Relaxed structures from a DFT study of one Ag atom on free-standing monolayer 1H-MoS2 with one S vacancy in the upper face

They can include metastable forms and reference structures, such as a clean host or a free molecule. Learned potentials proposed many of the starting structures, and made any amorphous part.

A slab (AgMo27S53, net moment 1 μB), relaxed in r2SCAN+rVV10:
81
Lattice="14.2758 8.2421 0 -14.2758 8.2421 0 0 0 17" pbc="T T F"
S -0.001 0.015 6.683
S -4.759 2.77 6.738
S -1.601 2.773 6.686
S 1.6 2.775 6.685
S 4.757 2.77 6.737
S -9.513 5.516 6.726
S -6.347 5.517 6.74
S -3.18 5.517 6.732
S -0.001 5.527 6.717
S 3.179 5.518 6.731
S 6.345 5.517 6.74
S 9.51 5.516 6.726
S -11.11 8.276 6.7
S -7.941 8.268 6.738
S -4.77 8.262 6.74
S -1.594 8.264 6.726
S 1.592 8.264 6.726
S 4.768 8.263 6.74
S 7.939 8.268 6.739
S 11.109 8.276 6.701
S -6.353 11.009 6.738
S -3.184 11.002 6.723
S -0.001 11.002 6.714
S 3.181 11.003 6.723
S 6.351 11.01 6.739
S -1.611 13.733 6.664
S 1.608 13.733 6.664
Mo -1.552 0.963 8.223
Mo 1.552 0.966 8.221
Mo -0.003 14.634 8.168
Mo -6.343 3.686 8.297
Mo -3.165 3.682 8.285
Mo -0.001 3.673 8.253
Mo 3.163 3.683 8.284
Mo 6.341 3.686 8.296
Mo -11.124 6.439 8.256
Mo -7.938 6.434 8.292
Mo -4.761 6.431 8.296
Mo -1.589 6.432 8.281
Mo 1.587 6.432 8.281
Mo 4.759 6.431 8.295
Mo 7.936 6.434 8.292
Mo 11.122 6.438 8.256
Mo -9.537 9.182 8.288
Mo -6.355 9.18 8.297
Mo -3.177 9.18 8.288
Mo -0.001 9.178 8.277
Mo 3.175 9.18 8.288
Mo 6.353 9.18 8.298
Mo 9.535 9.182 8.289
Mo -4.758 11.927 8.285
Mo -1.589 11.927 8.262
Mo 1.586 11.928 8.262
Mo 4.756 11.928 8.285
S -1.545 2.742 9.824
S 1.544 2.743 9.823
S -4.748 2.768 9.847
S 4.746 2.768 9.846
S -9.542 5.527 9.83
S -3.166 5.512 9.844
S -0.001 5.503 9.823
S 3.164 5.512 9.844
S 9.54 5.527 9.83
S -11.185 8.266 9.807
S -7.952 8.264 9.849
S -4.762 8.265 9.85
S -1.585 8.263 9.838
S 1.582 8.263 9.838
S 4.759 8.266 9.85
S 7.949 8.264 9.85
S 11.182 8.265 9.809
S -6.344 11.015 9.849
S -3.165 11.02 9.837
S -0.001 11.018 9.821
S 3.163 11.02 9.837
S 6.341 11.016 9.85
S -1.554 13.796 9.798
S 1.55 13.797 9.797
S -6.351 5.519 9.852
S 6.348 5.519 9.852
Ag 0.001 16.478 10.336

A slab (AgMo27S53, net moment 1 μB), relaxed in r2SCAN+rVV10:
81
Lattice="14.2758 8.2421 0 -14.2758 8.2421 0 0 0 17" pbc="T T F"
Ag 12.674 7.32 5.975
S 1.602 2.743 7.849
S -1.605 2.774 7.829
S 11.093 8.248 7.847
S 14.26 8.234 7.816
S -11.099 8.258 7.849
S -1.586 13.726 7.848
S 1.6 13.708 7.829
S 4.761 2.749 7.906
S -4.768 2.763 7.894
S -9.504 5.491 7.887
S -6.343 5.501 7.907
S -3.179 5.505 7.9
S 0.003 5.508 7.887
S 3.176 5.491 7.906
S 6.341 5.492 7.915
S 9.512 5.492 7.896
S -7.932 8.248 7.906
S -4.764 8.244 7.916
S -1.589 8.243 7.906
S 1.592 8.24 7.907
S 4.757 8.237 7.916
S 7.917 8.241 7.9
S -6.349 10.988 7.915
S -3.18 10.978 7.9
S 0.008 10.974 7.894
S 3.178 10.98 7.9
S 6.344 10.987 7.906
Mo -1.553 0.958 9.342
Mo 0.054 14.662 9.342
Mo 1.54 0.888 9.358
Mo -0.003 3.644 9.408
Mo 3.162 3.648 9.449
Mo -3.164 3.66 9.44
Mo 11.121 6.421 9.423
Mo -9.536 9.157 9.449
Mo 9.518 9.168 9.43
Mo -1.577 11.902 9.43
Mo 1.588 11.915 9.44
Mo 3.155 14.66 9.407
Mo -6.345 3.667 9.458
Mo 6.341 3.661 9.47
Mo -7.935 6.414 9.457
Mo -4.758 6.41 9.467
Mo -1.586 6.407 9.454
Mo 1.587 6.405 9.457
Mo 4.755 6.405 9.471
Mo 7.937 6.413 9.459
Mo -6.352 9.158 9.471
Mo -3.173 9.16 9.466
Mo 0.003 9.156 9.458
Mo 3.172 9.159 9.467
Mo 6.346 9.157 9.466
Mo -4.754 11.909 9.459
Mo 4.756 11.908 9.454
S 11.193 8.267 10.943
S -1.52 13.803 10.942
S -4.746 2.741 11.001
S -1.537 2.696 10.975
S 1.531 2.664 10.963
S 4.74 2.737 11.015
S -9.544 5.512 10.992
S -6.351 5.496 11.019
S -3.163 5.48 11.013
S 0.001 5.463 10.992
S 3.159 5.473 11.018
S 6.351 5.496 11.024
S 9.547 5.512 11
S -11.203 8.235 10.963
S -7.956 8.242 11.018
S -4.759 8.243 11.025
S -1.582 8.238 11.016
S 1.584 8.237 11.019
S 4.759 8.241 11.025
S 7.955 8.249 11.011
S -6.341 10.994 11.024
S -3.154 11.007 11.011
S 0.001 11.004 11.001
S 3.164 11.006 11.013
S 6.343 10.996 11.016
S 1.567 13.805 10.975

A slab (AgMo27S53, net moment 1 μB), relaxed in r2SCAN+rVV10:
81
Lattice="14.2758 8.2421 0 -14.2758 8.2421 0 0 0 17" pbc="T T F"
Ag 12.685 9.145 6.004
S 1.606 2.734 7.82
S -1.601 2.804 7.786
S 11.061 8.224 7.797
S -11.1 8.258 7.817
S -1.58 13.715 7.807
S 1.593 13.701 7.794
S 0.012 16.467 7.77
S -4.773 2.756 7.852
S -9.509 5.489 7.854
S -6.348 5.503 7.872
S -3.183 5.518 7.863
S 0.011 5.516 7.856
S 3.179 5.492 7.877
S 6.342 5.489 7.885
S -7.936 8.248 7.877
S -4.766 8.25 7.885
S -1.588 8.248 7.876
S 1.593 8.244 7.879
S 4.757 8.235 7.886
S 7.915 8.237 7.867
S -9.513 10.989 7.878
S -6.351 10.985 7.885
S -3.176 10.982 7.871
S 0.004 10.977 7.865
S 3.176 10.977 7.87
S 6.341 10.983 7.872
S -4.767 13.72 7.861
Mo -1.563 0.947 9.295
Mo -12.733 9.117 9.332
Mo 0.044 14.665 9.3
Mo 0.007 3.647 9.371
Mo 3.163 3.647 9.418
Mo -6.346 3.665 9.419
Mo -3.174 3.666 9.394
Mo -7.94 6.413 9.424
Mo -4.761 6.414 9.432
Mo -1.585 6.408 9.42
Mo 1.589 6.408 9.428
Mo 4.757 6.403 9.442
Mo 7.939 6.409 9.427
Mo -9.54 9.155 9.421
Mo -6.354 9.157 9.442
Mo -3.172 9.161 9.437
Mo 0.003 9.158 9.431
Mo 3.174 9.159 9.439
Mo 6.347 9.155 9.435
Mo 9.522 9.164 9.394
Mo -7.934 11.901 9.442
Mo -4.756 11.904 9.43
Mo -1.577 11.913 9.404
Mo 1.587 11.913 9.409
Mo 4.754 11.906 9.422
Mo -3.144 14.65 9.375
Mo 3.149 14.659 9.374
S -1.545 2.692 10.918
S 1.532 2.664 10.93
S -11.204 8.227 10.938
S 11.199 8.254 10.899
S -1.52 13.81 10.914
S 1.556 13.807 10.936
S -4.743 2.741 10.961
S 4.738 2.736 10.986
S -6.353 5.493 10.982
S -3.166 5.478 10.974
S 0.002 5.461 10.959
S 3.161 5.472 10.988
S 6.354 5.495 10.994
S -7.959 8.238 10.988
S -4.761 8.242 10.995
S -1.583 8.236 10.987
S 1.585 8.238 10.991
S 4.762 8.241 10.996
S 7.959 8.247 10.977
S -6.342 10.992 10.996
S -3.156 11.008 10.983
S 0.002 11.006 10.973
S 3.165 11.007 10.983
S 6.345 10.996 10.982
S -4.72 13.752 10.964
S 4.726 13.752 10.959

A slab (AgMo27S53, net moment 1 μB), relaxed in r2SCAN+rVV10:
81
Lattice="14.2758 8.2421 0 -14.2758 8.2421 0 0 0 17" pbc="T T F"
Ag -0.014 14.654 6.008
S -0.011 0.026 7.763
S 1.6 2.745 7.813
S -1.616 2.775 7.79
S -11.107 8.268 7.815
S 11.084 8.26 7.801
S -0.002 10.974 7.847
S -1.629 13.709 7.79
S 1.63 13.697 7.779
S -4.769 2.758 7.861
S 4.758 2.753 7.873
S -9.494 5.495 7.851
S -6.341 5.501 7.874
S -3.183 5.506 7.865
S -0.003 5.507 7.85
S 3.173 5.49 7.873
S 6.335 5.494 7.881
S 9.495 5.497 7.856
S -4.767 8.246 7.882
S -1.596 8.243 7.868
S 1.59 8.237 7.868
S 4.76 8.234 7.881
S 7.92 8.244 7.866
S -7.932 8.251 7.872
S -6.353 10.992 7.88
S -3.188 10.979 7.862
S 3.186 10.97 7.858
S 6.347 10.987 7.872
Mo -1.557 0.95 9.294
Mo 1.527 0.9 9.327
Mo 0.037 14.66 9.285
Mo -0.008 3.641 9.37
Mo 3.157 3.648 9.417
Mo -6.346 3.667 9.427
Mo -3.167 3.662 9.405
Mo 6.338 3.664 9.437
Mo -11.115 6.427 9.365
Mo -7.934 6.416 9.423
Mo -4.759 6.413 9.435
Mo -1.589 6.408 9.418
Mo 1.582 6.404 9.42
Mo 4.751 6.404 9.439
Mo 7.929 6.415 9.426
Mo 11.112 6.438 9.369
Mo -9.538 9.16 9.413
Mo -6.354 9.162 9.438
Mo -3.176 9.163 9.43
Mo -0.001 9.158 9.415
Mo 3.171 9.156 9.428
Mo 6.346 9.158 9.433
Mo 9.526 9.164 9.4
Mo -4.758 11.915 9.422
Mo -1.581 11.908 9.389
Mo 1.586 11.905 9.388
Mo 4.755 11.909 9.416
S -1.543 2.687 10.931
S 1.521 2.669 10.934
S -11.206 8.238 10.924
S 11.198 8.265 10.909
S -1.528 13.817 10.892
S 1.555 13.804 10.911
S -4.745 2.742 10.968
S 4.737 2.737 10.982
S -9.547 5.515 10.954
S -6.351 5.497 10.987
S -3.164 5.481 10.979
S -0.005 5.461 10.955
S 3.153 5.475 10.984
S 6.346 5.498 10.992
S 9.548 5.522 10.959
S -7.958 8.245 10.984
S -4.76 8.247 10.992
S -1.583 8.241 10.978
S 1.578 8.239 10.978
S 4.756 8.243 10.991
S 7.953 8.249 10.979
S -6.342 11 10.99
S -3.156 11.014 10.972
S 0 11.008 10.956
S 3.158 11.006 10.969
S 6.339 10.998 10.982

A slab (AgMo27S53, net moment 1 μB), relaxed in r2SCAN+rVV10:
81
Lattice="14.2758 8.2421 0 -14.2758 8.2421 0 0 0 17" pbc="T T F"
Ag 0.006 1.805 5.97
S -1.604 2.775 7.83
S 11.086 8.241 7.845
S 14.259 8.244 7.816
S -1.594 13.716 7.842
S 1.603 13.697 7.819
S 1.595 2.722 7.869
S -9.506 5.488 7.886
S -6.348 5.502 7.907
S -3.186 5.517 7.897
S 0.002 5.508 7.89
S 3.179 5.495 7.909
S 6.346 5.491 7.919
S -1.592 8.25 7.907
S 1.591 8.241 7.908
S 4.764 8.235 7.918
S 7.929 8.239 7.905
S -11.115 8.259 7.861
S -7.941 8.25 7.913
S -4.769 8.253 7.918
S -9.51 10.989 7.914
S -6.349 10.989 7.92
S -3.178 10.987 7.904
S 0 10.978 7.893
S 3.181 10.973 7.897
S 6.346 10.982 7.906
S 9.501 10.992 7.893
S -4.764 13.732 7.899
Mo -1.568 0.947 9.34
Mo 0.048 14.654 9.319
Mo -3.178 3.668 9.43
Mo -0.007 3.65 9.418
Mo -12.748 9.107 9.389
Mo 9.532 9.16 9.44
Mo -1.578 11.914 9.437
Mo 1.589 11.909 9.434
Mo -3.149 14.664 9.418
Mo 3.151 14.655 9.406
Mo -6.347 3.665 9.458
Mo 3.17 3.652 9.45
Mo 6.342 3.661 9.476
Mo -7.941 6.413 9.459
Mo -4.764 6.416 9.466
Mo -1.589 6.41 9.453
Mo 1.586 6.405 9.458
Mo 4.758 6.405 9.474
Mo 7.939 6.411 9.465
Mo -9.546 9.156 9.459
Mo -6.357 9.161 9.476
Mo -3.175 9.165 9.469
Mo 0.001 9.158 9.459
Mo 3.175 9.156 9.467
Mo 6.351 9.155 9.469
Mo -4.755 11.909 9.465
Mo 4.756 11.903 9.453
S -1.513 13.813 10.943
S -4.744 2.746 11
S -1.556 2.699 10.966
S 1.531 2.669 10.967
S 4.738 2.739 11.022
S -6.353 5.496 11.018
S -3.17 5.482 11.009
S -0.004 5.469 10.995
S 3.161 5.474 11.02
S 6.352 5.496 11.029
S -11.205 8.216 10.981
S -7.961 8.239 11.022
S -4.763 8.246 11.027
S -1.585 8.24 11.017
S 1.584 8.238 11.019
S 4.762 8.241 11.027
S 7.959 8.246 11.016
S 11.199 8.256 10.955
S -6.342 10.995 11.03
S -3.156 11.011 11.017
S 0.004 11.006 11.001
S 3.164 11.003 11.011
S 6.343 10.994 11.017
S 4.727 13.748 10.992
S -4.722 13.755 11.003
S 1.554 13.798 10.961

A slab (Mo27S53), relaxed in r2SCAN+rVV10:
80
Lattice="14.2758 8.2421 0 -14.2758 8.2421 0 0 0 17" pbc="T T F"
S -0.001 0 6.882
S -1.601 2.73 6.943
S 1.6 2.73 6.943
S -11.112 8.263 6.942
S 11.11 8.263 6.942
S -1.565 13.733 6.942
S 1.563 13.733 6.943
S -4.762 2.749 6.995
S 4.761 2.749 6.995
S -9.517 5.494 6.985
S -6.345 5.496 7.004
S -3.176 5.491 6.999
S -0.001 5.496 6.985
S 3.174 5.491 6.998
S 6.343 5.496 7.003
S 9.515 5.494 6.984
S -7.934 8.247 6.998
S -4.759 8.242 7.01
S -1.588 8.242 7.004
S 1.587 8.242 7.004
S 4.758 8.242 7.01
S 7.932 8.247 6.998
S -6.345 10.988 7.003
S -3.168 10.989 6.998
S -0.001 10.986 6.995
S 3.167 10.989 6.999
S 6.343 10.989 7.003
Mo -1.535 0.885 8.457
Mo 1.533 0.886 8.457
Mo -3.164 3.645 8.542
Mo -0.001 3.627 8.504
Mo 3.162 3.645 8.542
Mo -11.136 6.429 8.504
Mo 11.134 6.429 8.504
Mo -9.538 9.159 8.541
Mo 9.537 9.159 8.541
Mo -1.576 11.922 8.542
Mo 1.575 11.922 8.542
Mo -0.001 14.713 8.457
Mo -6.345 3.663 8.558
Mo 6.343 3.663 8.557
Mo -7.941 6.414 8.551
Mo -4.757 6.406 8.562
Mo -1.586 6.401 8.551
Mo 1.584 6.401 8.551
Mo 4.756 6.406 8.562
Mo 7.939 6.415 8.551
Mo -6.351 9.158 8.562
Mo -3.17 9.162 8.562
Mo -0.001 9.159 8.558
Mo 3.169 9.162 8.562
Mo 6.349 9.159 8.562
Mo -4.751 11.911 8.551
Mo 4.75 11.911 8.551
S -4.746 2.739 10.105
S -1.537 2.665 10.057
S 1.536 2.665 10.057
S 4.744 2.74 10.105
S -9.555 5.516 10.087
S -6.354 5.496 10.113
S -3.163 5.473 10.109
S -0.001 5.452 10.087
S 3.161 5.473 10.109
S 6.352 5.496 10.112
S 9.553 5.516 10.086
S -11.2 8.24 10.057
S -7.956 8.243 10.109
S -4.759 8.242 10.118
S -1.584 8.235 10.113
S 1.582 8.234 10.113
S 4.758 8.242 10.118
S 7.954 8.243 10.108
S 11.198 8.24 10.057
S -6.34 10.996 10.112
S -3.16 11.01 10.108
S -0.001 11.005 10.106
S 3.159 11.009 10.109
S 6.339 10.996 10.113
S -1.541 13.821 10.057
S 1.539 13.821 10.057
